Relaxed structures from a DFT study of perovskite CaTiO3; (001) film at +3% biaxial strain

They can include metastable forms, forms that only their symmetry keeps from distorting, and reference structures, such as a clean host or a free molecule. Many lattices were held, and may come from another functional. Learned potentials proposed many of the starting structures, and made any amorphous part.

A crystal, started in the perovskite structure (CaTiO3), loosely relaxed in PBEsol while clamped as a (001) film:
{"group": "P2_1", "cell": {"a": 5.364, "b": 7.836, "c": 5.458, "beta": 92.78}, "sites": [["Ca", "2a", 0.0151, 0.9878, 0.0391], ["Ca", "2a", 0.4949, 0.9911, 0.5412], ["O", "2a", 0.0768, 0.5064, 0.5262], ["O", "2a", 0.1972, 0.2145, 0.8031], ["O", "2a", 0.2217, 0.8028, 0.777], ["O", "2a", 0.2842, 0.2156, 0.3009], ["O", "2a", 0.2981, 0.7922, 0.2802], ["O", "2a", 0.4206, 0.5088, 0.0149], ["Ti", "2a", 0.0059, 0.2368, 0.4949], ["Ti", "2a", 0.4897, 0.7409, 0.0087]]}

A crystal, started in the perovskite structure (4 Ca, 12 O and 4 Ti atoms), loosely relaxed in PBEsol while clamped as a (001) film:
20
Lattice="3.8466 0.0025 3.7357 -3.989 0.0025 3.7357 0 -7.8357 0" pbc="T T T"
Ca -0.111 -3.952 0.199
O 1.524 -7.77 1.616
Ti -1.905 -5.947 1.893
Ti -1.95 -2.042 1.873
O -0.092 -5.546 2.147
O -1.819 -7.773 2.242
O -0.121 -2.23 2.188
Ca 0.172 -0.026 3.588
O 2.158 -6.159 3.722
O -2.377 -5.476 3.716
O -2.472 -2.209 3.725
O 2.121 -1.544 3.729
Ca -0.222 -3.968 3.859
O 1.634 -3.849 5.221
O -0.158 -6.153 5.275
O -0.184 -1.613 5.283
Ti -2.004 -5.97 5.545
Ti -1.986 -2.007 5.591
O -1.731 -3.845 5.817
Ca -0.03 -0.049 7.253

A crystal, started in the perovskite structure (CaTiO3), relaxed in PBEsol while clamped as a (001) film:
{"group": "Pmn2_1", "cell": {"a": 7.468, "b": 5.541, "c": 5.541}, "sites": [["Ca", "2a", 0, 0.2104, 0.4929], ["Ca", "2a", 0, 0.7007, 0.981], ["O", "2a", 0, 0.2753, 0.0845], ["O", "2a", 0, 0.7706, 0.4255], ["O", "4b", 0.2072, 0.4555, 0.7163], ["O", "4b", 0.2087, 0.9614, 0.796], ["Ti", "4b", 0.2452, 0.2436, 0.9727]]}

A crystal, started in the perovskite structure (CaTiO3), relaxed in r2SCAN+rVV10 while clamped as a (001) film:
{"group": "Pmn2_1", "cell": {"a": 7.481, "b": 5.548, "c": 5.548}, "sites": [["Ca", "2a", 0, 0.2124, 0.4929], ["Ca", "2a", 0, 0.7029, 0.9823], ["O", "2a", 0, 0.2737, 0.0826], ["O", "2a", 0, 0.7695, 0.4256], ["O", "4b", 0.2081, 0.4565, 0.7168], ["O", "4b", 0.2093, 0.9627, 0.7948], ["Ti", "4b", 0.2455, 0.2441, 0.9737]]}

A crystal, started in the perovskite structure (CaTiO3), relaxed in LDA while clamped as a (001) film:
{"group": "Pmn2_1", "cell": {"a": 7.39, "b": 5.487, "c": 5.487}, "sites": [["Ca", "2a", 0, 0.2081, 0.4963], ["Ca", "2a", 0, 0.7014, 0.9822], ["O", "2a", 0, 0.2757, 0.087], ["O", "2a", 0, 0.7712, 0.4203], ["O", "4b", 0.2057, 0.4579, 0.7154], ["O", "4b", 0.2068, 0.9623, 0.7926], ["Ti", "4b", 0.2457, 0.245, 0.9761]]}
